Relaxed structures from a DFT study of Zn on Ga's site at the Ga core of the 90° Shockley partial in GaP (F-43m)

They can include metastable forms and reference structures, such as a clean host or a free molecule. Learned potentials proposed many of the starting structures, and made any amorphous part.

The defect in the dipole's cell (Ga287P288Zn, charge -1), relaxed in r2SCAN:
576
Lattice="18.8726 -18.9398 0.0166 21.1277 18.9398 -0.0294 0 0 15.4207" pbc="T T T"
Ga 21.848 -15.378 0.012
P 15.073 -13.012 0.01
Ga 17.308 -12.22 0.011
P 10.56 -9.855 0.02
P 17.278 -9.854 0.008
Ga 19.509 -9.069 0.006
P 19.546 -6.704 0.006
P 26.159 -6.718 0.002
Ga 28.375 -5.964 0.021
Ga 21.773 -5.914 0.003
P 28.439 -3.595 0.016
P 34.83 -3.647 -0.007
P 8.181 -3.52 0.019
P 21.899 -3.547 0.001
Ga 3.659 -2.766 0.04
Ga 17.494 -2.755 0.001
P 17.834 -0.406 0.001
Ga 1.061 0.395 0.016
P 34.08 2.715 0.003
P 20.336 2.761 -0.004
P 13.81 2.882 -0.008
Ga 16 3.604 0
Ga 22.575 3.565 -0.007
Ga 36.309 3.565 -0.012
P 16.072 5.947 0.006
P 22.684 5.924 -0.002
P 29.432 5.869 0.034
Ga 18.276 6.72 -0.001
Ga 24.924 6.711 0.002
Ga 31.679 6.695 0
P 11.668 9.047 -0.01
P 18.295 9.073 0.003
P 24.958 9.074 -0.001
Ga 13.876 9.809 0.026
Ga 20.505 9.869 -0.005
Ga 27.194 9.882 0.011
P 20.463 12.228 -0.01
P 27.169 12.245 -0.001
Ga 16.048 12.943 -0.006
Ga 22.68 13.025 -0.009
Ga 18.123 16.149 -0.021
P 3.299 -0.403 0.076
Ga 7.575 0.379 0.081
Ga 29.416 3.481 0.088
P 13.85 12.157 0.068
Ga 30.659 -2.893 0.224
Ga 13.379 0.581 0.234
P 31.261 -0.6 0.748
Ga 11.151 0.568 1.295
P 33.326 -0.598 1.644
P 11.766 -3.425 1.791
P 10.549 2.823 1.825
P 16.323 -16.17 1.935
Ga 18.545 -15.371 1.939
P 18.429 -13.012 1.936
P 25.039 -12.98 1.913
Ga 13.916 -12.248 1.939
Ga 20.648 -12.225 1.934
P 13.91 -9.863 1.933
P 20.613 -9.862 1.931
P 27.218 -9.861 1.915
Ga 16.156 -9.066 1.937
Ga 22.827 -9.069 1.931
Ga 29.438 -9.144 1.928
P 29.431 -6.807 1.936
P 16.197 -6.694 1.94
P 22.858 -6.71 1.929
P 9.448 -6.623 1.936
Ga 18.443 -5.912 1.935
Ga 25.074 -5.938 1.927
Ga 11.705 -5.807 1.872
P 25.168 -3.574 1.922
P 4.831 -3.518 1.944
P 18.573 -3.547 1.938
Ga 33.75 -2.921 1.933
Ga 27.381 -2.822 1.936
Ga 14.109 -2.702 1.905
Ga 20.819 -2.747 1.925
P 27.707 -0.461 1.867
P 21.146 -0.393 1.907
Ga 23.409 0.409 1.857
Ga 37.757 0.41 1.893
P 4.066 2.77 1.921
P 17.04 2.757 1.927
P 23.699 2.762 1.911
Ga 32.84 3.438 1.932
Ga 25.978 3.529 1.919
Ga 6.239 3.608 1.888
Ga 19.252 3.555 1.927
Ga 12.71 3.662 1.898
P 32.794 5.84 1.919
P 19.359 5.915 1.927
P 26.056 5.901 1.924
P 12.762 5.992 1.925
Ga 8.367 6.738 1.873
Ga 14.976 6.712 1.933
Ga 21.577 6.716 1.926
P 14.984 9.056 1.95
P 21.611 9.077 1.925
P 28.337 9.074 1.938
Ga 17.186 9.843 1.932
Ga 23.836 9.877 1.925
P 17.148 12.197 1.931
P 23.809 12.235 1.919
Ga 19.346 13.002 1.92
Ga 26.032 13.08 1.922
P 19.231 15.362 1.907
Ga 21.428 16.166 1.904
P 21.105 18.529 1.905
Ga 9.442 -9.01 1.951
Ga 31.627 -6.058 2.039
Zn 7.065 -2.689 1.976
P 14.634 -0.386 1.978
Ga 4.474 0.414 1.982
Ga 16.828 0.392 1.952
Ga 28.312 6.686 1.964
P 6.715 -0.342 2.107
P 30.49 2.657 2.067
P 31.586 -3.718 2.172
Ga 29.859 0.367 2.375
P 11.311 -0.363 3.522
Ga 26.601 0.388 3.746
Ga 34.303 0.387 3.716
Ga 26.116 -9.114 3.848
P 12.814 -6.63 3.833
Ga 3.64 -2.776 3.835
Ga 24.119 -2.765 3.846
Ga 10.724 -2.662 3.779
P 24.395 -0.407 3.82
P 36.596 -0.414 3.761
Ga 1.08 0.4 3.839
P 34.051 2.737 3.837
P 13.74 2.759 3.814
P 7.279 2.904 3.842
Ga 15.946 3.54 3.849
Ga 22.589 3.561 3.843
Ga 36.302 3.553 3.825
Ga 9.477 3.656 3.769
P 22.697 5.927 3.848
P 9.467 5.997 3.795
Ga 11.671 6.742 3.849
Ga 24.938 6.722 3.849
P 24.98 9.095 3.847
P 20.456 12.216 3.847
P 27.227 12.305 3.839
Ga 22.671 13.015 3.84
P 22.547 15.373 3.837
Ga 18.123 16.168 3.826
P 19.649 -16.176 3.865
Ga 21.857 -15.377 3.867
P 15.069 -13.023 3.862
P 21.744 -13.018 3.863
Ga 17.305 -12.228 3.861
Ga 23.95 -12.23 3.854
P 10.56 -9.863 3.872
P 17.279 -9.863 3.86
P 23.908 -9.875 3.856
Ga 19.509 -9.075 3.859
Ga 12.794 -9.019 3.854
P 26.117 -6.772 3.855
P 19.549 -6.712 3.857
Ga 28.337 -6.091 3.862
Ga 15.079 -5.871 3.866
Ga 21.773 -5.915 3.855
Ga 8.351 -5.734 3.878
P 28.33 -3.768 3.851
P 21.895 -3.553 3.85
P 34.838 -3.621 3.877
P 15.181 -3.501 3.874
P 8.371 -3.351 3.862
Ga 17.469 -2.739 3.864
P 3.298 -0.408 3.855
P 17.83 -0.391 3.913
Ga 13.515 0.377 3.886
Ga 20.082 0.404 3.865
P 27.075 2.718 3.871
P 20.349 2.762 3.85
P 16.044 5.903 3.859
P 29.427 5.863 3.918
Ga 18.254 6.692 3.854
Ga 31.68 6.684 3.855
P 11.665 9.079 3.856
P 18.284 9.051 3.855
Ga 13.884 9.801 3.885
Ga 20.494 9.856 3.852
Ga 27.221 9.923 3.855
P 13.868 12.138 3.925
Ga 16.048 12.96 3.865
Ga 29.401 3.475 3.984
Ga 30.445 -2.922 4.101
Ga 7.703 0.588 4.066
P 29.878 -0.613 4.644
Ga 9.921 0.572 5.144
P 27.804 -0.603 5.513
P 33.421 -0.466 5.69
Ga 37.732 0.4 5.701
P 10.518 2.817 5.678
Ga 12.717 3.569 5.747
Ga 8.371 6.729 5.738
P 21.116 18.54 5.732
P 16.302 -16.177 5.785
Ga 18.531 -15.382 5.789
P 18.42 -13.019 5.792
P 25.036 -12.977 5.798
Ga 13.949 -12.212 5.789
Ga 20.642 -12.231 5.791
P 20.606 -9.868 5.789
P 27.22 -9.863 5.776
P 13.928 -9.84 5.778
Ga 16.169 -9.058 5.786
Ga 22.82 -9.078 5.782
Ga 29.434 -9.123 5.802
Ga 9.445 -9.025 5.802
P 29.43 -6.783 5.811
P 16.21 -6.694 5.78
P 22.846 -6.721 5.784
P 9.454 -6.639 5.797
Ga 25.062 -5.963 5.783
Ga 18.452 -5.912 5.784
Ga 11.707 -5.814 5.782
P 18.584 -3.552 5.78
P 25.135 -3.608 5.782
P 4.812 -3.546 5.772
P 11.771 -3.426 5.78
Ga 27.343 -2.912 5.761
Ga 20.827 -2.751 5.78
Ga 33.731 -2.832 5.79
Ga 7.05 -2.707 5.755
Ga 14.083 -2.681 5.826
P 6.486 -0.387 5.847
P 21.157 -0.399 5.786
Ga 4.297 0.387 5.811
Ga 16.678 0.402 5.833
Ga 23.386 0.419 5.766
P 4.065 2.763 5.781
P 17.023 2.756 5.782
P 23.682 2.771 5.778
Ga 19.248 3.546 5.775
Ga 32.922 3.544 5.804
Ga 6.242 3.614 5.79
Ga 25.946 3.556 5.773
P 12.751 5.928 5.763
P 19.357 5.911 5.78
P 26.046 5.92 5.784
P 32.844 5.911 5.78
Ga 14.96 6.69 5.789
Ga 21.579 6.71 5.775
Ga 28.298 6.708 5.819
P 14.978 9.04 5.809
P 21.613 9.073 5.777
P 28.332 9.087 5.79
Ga 17.184 9.827 5.783
Ga 23.84 9.869 5.773
P 17.153 12.18 5.782
P 23.807 12.231 5.767
Ga 19.346 13.007 5.772
Ga 26.038 13.039 5.759
P 19.229 15.37 5.76
Ga 21.427 16.175 5.758
Ga 31.635 -6.047 5.865
P 31.603 -3.704 5.949
P 14.387 -0.327 5.942
P 30.686 2.704 5.926
Ga 31.284 0.409 6.229
P 9.792 -0.374 7.364
Ga 10.401 -2.668 7.611
P 24.547 -0.405 7.632
Ga 26.851 0.391 7.582
Ga 34.535 0.372 7.573
Ga 9.492 3.62 7.621
P 19.641 -16.178 7.72
Ga 21.85 -15.382 7.72
P 15.074 -13.013 7.72
P 21.749 -13.016 7.718
Ga 17.308 -12.221 7.721
Ga 23.945 -12.189 7.713
P 10.562 -9.859 7.731
P 17.278 -9.855 7.718
P 23.92 -9.837 7.712
Ga 19.509 -9.069 7.717
Ga 26.137 -9.075 7.703
Ga 12.805 -9.047 7.71
P 12.846 -6.672 7.688
P 19.547 -6.704 7.716
P 26.159 -6.718 7.712
Ga 28.375 -5.965 7.731
Ga 8.272 -5.871 7.723
Ga 15.103 -5.899 7.711
Ga 21.774 -5.913 7.713
P 28.438 -3.595 7.726
P 34.83 -3.647 7.704
P 8.176 -3.514 7.723
P 15.234 -3.539 7.708
P 21.899 -3.547 7.711
Ga 3.668 -2.756 7.712
Ga 17.499 -2.755 7.712
Ga 24.128 -2.753 7.703
P 17.836 -0.405 7.711
P 36.738 -0.422 7.66
Ga 1.054 0.395 7.724
Ga 20.064 0.406 7.695
P 27.112 2.737 7.676
P 34.08 2.714 7.713
P 7.33 2.773 7.693
P 20.337 2.762 7.706
P 13.811 2.884 7.701
Ga 16.001 3.605 7.71
Ga 22.576 3.566 7.704
Ga 36.309 3.565 7.698
P 16.073 5.949 7.716
P 22.684 5.926 7.708
P 29.433 5.868 7.743
P 9.461 5.965 7.66
Ga 11.671 6.706 7.688
Ga 18.278 6.721 7.709
Ga 24.924 6.711 7.712
Ga 31.68 6.691 7.711
P 11.667 9.046 7.7
P 18.297 9.075 7.713
P 24.958 9.075 7.708
Ga 13.875 9.808 7.737
Ga 20.507 9.87 7.704
Ga 27.196 9.874 7.718
P 20.466 12.23 7.701
P 27.168 12.24 7.701
Ga 16.047 12.943 7.705
Ga 22.684 13.024 7.695
P 22.571 15.384 7.686
Ga 18.122 16.149 7.69
P 3.299 -0.401 7.774
Ga 7.586 0.384 7.753
Ga 29.416 3.48 7.798
P 13.85 12.157 7.779
Ga 30.658 -2.893 7.934
Ga 13.385 0.583 7.942
P 31.261 -0.6 8.458
Ga 11.157 0.577 9.001
P 33.325 -0.598 9.354
P 11.776 -3.426 9.497
P 10.551 2.826 9.533
P 16.324 -16.17 9.645
Ga 18.545 -15.372 9.649
P 18.429 -13.013 9.646
P 25.039 -12.983 9.624
Ga 13.916 -12.251 9.65
Ga 20.648 -12.226 9.645
P 13.913 -9.866 9.643
P 20.614 -9.863 9.642
P 27.217 -9.863 9.626
Ga 16.158 -9.067 9.648
Ga 22.827 -9.068 9.642
Ga 29.438 -9.145 9.639
P 29.43 -6.808 9.646
P 22.857 -6.709 9.64
P 9.454 -6.63 9.647
Ga 18.445 -5.912 9.645
Ga 25.074 -5.938 9.637
Ga 11.713 -5.812 9.583
P 25.168 -3.574 9.632
P 18.577 -3.547 9.649
Ga 33.747 -2.921 9.644
Ga 27.381 -2.822 9.647
Ga 14.124 -2.699 9.614
Ga 20.822 -2.746 9.636
P 27.707 -0.461 9.577
P 21.147 -0.392 9.617
Ga 23.409 0.409 9.568
Ga 37.755 0.41 9.604
P 4.071 2.76 9.632
P 17.042 2.759 9.637
P 23.699 2.762 9.621
Ga 32.84 3.436 9.642
Ga 25.978 3.528 9.629
Ga 6.242 3.605 9.601
Ga 19.254 3.557 9.637
Ga 12.713 3.664 9.608
P 32.795 5.837 9.629
P 19.361 5.918 9.637
P 26.056 5.901 9.634
P 12.762 5.994 9.635
Ga 8.367 6.735 9.584
Ga 14.977 6.713 9.644
Ga 21.58 6.719 9.636
P 21.615 9.082 9.635
P 28.337 9.071 9.648
Ga 17.187 9.843 9.642
Ga 23.842 9.879 9.635
P 17.149 12.198 9.642
P 23.814 12.243 9.629
Ga 19.348 13.003 9.63
Ga 26.047 13.051 9.633
P 19.234 15.362 9.617
Ga 21.432 16.167 9.613
P 21.105 18.529 9.615
Ga 9.444 -9.022 9.661
P 16.2 -6.695 9.651
Ga 31.626 -6.059 9.749
P 4.826 -3.526 9.657
Ga 7.065 -2.687 9.687
P 14.637 -0.383 9.688
Ga 4.449 0.4 9.689
Ga 16.832 0.394 9.662
Ga 28.312 6.682 9.675
P 14.984 9.057 9.66
P 6.735 -0.33 9.809
P 30.49 2.656 9.777
P 31.584 -3.719 9.882
Ga 29.859 0.367 10.085
P 11.311 -0.35 11.232
Ga 34.303 0.387 11.426
P 12.818 -6.632 11.543
Ga 10.755 -2.648 11.478
P 24.395 -0.407 11.531
P 36.595 -0.415 11.471
Ga 26.601 0.387 11.457
P 34.051 2.736 11.548
P 13.741 2.762 11.524
Ga 9.476 3.649 11.479
Ga 36.302 3.552 11.536
P 9.465 5.992 11.505
P 22.554 15.373 11.544
Ga 18.122 16.168 11.535
P 19.65 -16.177 11.575
Ga 21.859 -15.382 11.581
P 15.069 -13.024 11.572
P 21.745 -13.023 11.572
Ga 17.305 -12.229 11.572
Ga 23.949 -12.23 11.566
P 10.563 -9.869 11.58
P 17.28 -9.864 11.571
P 23.907 -9.876 11.566
Ga 19.509 -9.075 11.569
Ga 26.116 -9.115 11.558
Ga 12.796 -9.023 11.563
P 26.117 -6.773 11.565
P 19.55 -6.712 11.568
Ga 28.336 -6.091 11.573
Ga 15.083 -5.872 11.575
Ga 21.773 -5.915 11.566
Ga 8.345 -5.766 11.583
P 28.329 -3.769 11.562
P 21.895 -3.553 11.562
P 34.837 -3.621 11.586
P 15.185 -3.502 11.583
P 8.36 -3.356 11.579
Ga 3.643 -2.767 11.583
Ga 24.119 -2.765 11.556
Ga 17.473 -2.739 11.574
P 3.3 -0.407 11.575
P 17.831 -0.39 11.624
Ga 1.075 0.4 11.552
Ga 13.521 0.381 11.597
Ga 20.083 0.405 11.576
P 27.075 2.717 11.581
P 20.349 2.762 11.561
P 7.279 2.885 11.55
Ga 15.948 3.541 11.559
Ga 22.589 3.561 11.553
P 16.045 5.904 11.569
P 22.697 5.927 11.558
P 29.427 5.861 11.629
Ga 11.669 6.739 11.56
Ga 18.255 6.693 11.564
Ga 24.938 6.72 11.56
Ga 31.682 6.679 11.564
P 11.664 9.076 11.567
P 18.285 9.052 11.566
P 24.979 9.094 11.559
Ga 13.883 9.8 11.595
Ga 20.495 9.857 11.563
Ga 27.221 9.911 11.569
P 13.867 12.138 11.635
P 20.458 12.218 11.558
P 27.222 12.296 11.558
Ga 16.047 12.96 11.575
Ga 22.674 13.014 11.556
Ga 29.401 3.474 11.695
Ga 30.444 -2.922 11.812
Ga 7.721 0.574 11.817
P 29.878 -0.614 12.354
Ga 9.941 0.568 12.883
P 27.804 -0.603 13.223
P 33.42 -0.466 13.401
Ga 37.732 0.4 13.411
P 10.518 2.819 13.391
Ga 8.371 6.728 13.449
P 21.117 18.54 13.445
P 16.302 -16.178 13.495
Ga 18.531 -15.382 13.502
P 18.42 -13.02 13.502
P 25.037 -12.98 13.505
Ga 13.949 -12.212 13.5
Ga 20.642 -12.231 13.5
P 20.606 -9.869 13.499
P 27.22 -9.864 13.486
P 13.927 -9.84 13.489
Ga 16.169 -9.058 13.496
Ga 22.82 -9.078 13.492
Ga 29.434 -9.123 13.513
Ga 9.445 -9.028 13.506
P 29.43 -6.784 13.521
P 16.21 -6.694 13.491
P 22.846 -6.721 13.495
P 9.456 -6.643 13.503
Ga 25.062 -5.963 13.493
Ga 18.452 -5.912 13.494
Ga 11.708 -5.814 13.488
P 18.583 -3.552 13.491
P 25.135 -3.608 13.492
P 4.806 -3.549 13.503
P 11.767 -3.425 13.486
Ga 27.343 -2.912 13.472
Ga 20.827 -2.751 13.491
Ga 33.731 -2.832 13.499
Ga 7.044 -2.713 13.515
Ga 14.081 -2.68 13.531
P 21.157 -0.399 13.497
Ga 4.297 0.386 13.54
Ga 16.678 0.401 13.543
Ga 23.385 0.419 13.477
P 4.065 2.761 13.495
P 17.022 2.756 13.493
P 23.682 2.77 13.489
Ga 19.247 3.546 13.486
Ga 32.922 3.544 13.515
Ga 6.244 3.609 13.501
Ga 12.719 3.57 13.46
Ga 25.946 3.556 13.484
P 12.751 5.928 13.473
P 19.356 5.911 13.49
P 26.045 5.92 13.495
P 32.844 5.91 13.491
Ga 14.959 6.69 13.499
Ga 21.578 6.709 13.486
Ga 28.298 6.707 13.53
P 14.978 9.04 13.519
P 21.612 9.072 13.488
P 28.332 9.086 13.504
Ga 17.184 9.827 13.493
Ga 23.839 9.867 13.488
P 17.153 12.18 13.492
P 23.806 12.229 13.482
Ga 19.346 13.006 13.483
Ga 26.036 13.036 13.486
P 19.228 15.37 13.466
Ga 21.426 16.174 13.47
Ga 31.635 -6.047 13.575
P 6.485 -0.391 13.576
P 30.686 2.704 13.637
P 31.603 -3.704 13.659
P 14.386 -0.327 13.653
Ga 31.284 0.409 13.94
P 9.782 -0.382 15.085
Ga 10.379 -2.687 15.316
P 24.547 -0.405 15.343
Ga 26.851 0.391 15.293
Ga 34.535 0.373 15.283
Ga 9.488 3.621 15.335
P 19.641 -16.178 15.43
P 21.748 -13.013 15.427
Ga 23.946 -12.19 15.421
P 23.921 -9.838 15.421
Ga 26.137 -9.074 15.413
Ga 12.802 -9.044 15.42
P 12.842 -6.669 15.398
Ga 8.274 -5.852 15.423
Ga 15.099 -5.897 15.421
P 15.227 -3.538 15.418
Ga 24.128 -2.753 15.414
P 36.738 -0.422 15.37
Ga 20.063 0.405 15.405
P 27.112 2.737 15.386
P 7.33 2.776 15.402
P 9.462 5.966 15.371
Ga 11.671 6.706 15.399
P 22.559 15.383 15.394
